Relaxed point defects in La7Pd3 (P63mc)

Each is one defect in a periodic cell, named by the atoms that it adds and removes. Nearby atoms may have rearranged, and its site needn't be the most stable one. Unless it was free, the lattice is the bulk crystal's, which may come from another functional.

Sb in place of one Pd atom (La42Pd17Sb, net moment 0.2 μB), relaxed in r2SCAN:
60
Lattice="-10.3548 0 0 5.1774 -8.9676 0 0 0 19.8995" pbc="T T T"
La 0.019 -8.237 0.048
La 1.966 -4.865 0.048
La -1.962 -4.846 0.126
La -5.162 -2.998 0.103
La -5.146 -6.772 1.32
La -1.886 -1.125 1.32
La -8.347 -1.159 1.403
Pd 2.257 -7.281 1.738
Pd -2.236 -7.29 1.77
Pd 0.018 -3.386 1.77
La -7.075 -4.258 3.24
La -5.027 -0.712 3.24
La -3.271 -4.09 3.367
La -0.035 -5.958 3.469
La 3.165 -7.806 4.722
La -3.324 -7.67 4.689
La -0.197 -2.254 4.689
Pd -5.233 -5.542 5.129
Pd -2.994 -1.664 5.129
Sb -7.411 -1.7 5.183
La -0.061 -8.313 6.635
La 1.991 -4.758 6.635
La -1.927 -4.866 6.684
La -4.999 -3.092 6.878
La -5.219 -6.69 8.092
La -1.993 -1.103 8.092
La -8.531 -1.053 8.184
Pd -2.256 -7.29 8.409
Pd 2.218 -7.259 8.364
Pd 0.008 -3.369 8.409
La 0.008 -5.983 9.948
La -3.136 -4.168 10.042
La -7.215 -4.141 10.029
La -5.199 -0.649 10.029
La -3.237 -7.819 11.428
La 3.22 -7.837 11.388
La -0.024 -2.255 11.428
Pd -5.192 -5.587 11.684
Pd -7.448 -1.678 11.676
Pd -2.935 -1.678 11.684
La -5.173 -2.992 13.258
La 0.001 -8.316 13.381
La -2.028 -4.807 13.399
La 2.025 -4.81 13.381
La -5.171 -6.721 14.694
La -8.387 -1.136 14.695
La -1.943 -1.129 14.694
Pd -2.245 -7.285 14.994
Pd 2.261 -7.283 14.986
Pd 0.009 -3.381 14.994
La 0.021 -5.99 16.593
La -7.169 -4.153 16.707
La -3.157 -4.156 16.707
La -5.165 -0.682 16.707
La -3.209 -7.862 17.975
La 3.252 -7.856 17.959
La 0.027 -2.258 17.975
Pd -5.153 -5.602 18.31
Pd -7.407 -1.702 18.337
Pd -2.903 -1.704 18.31
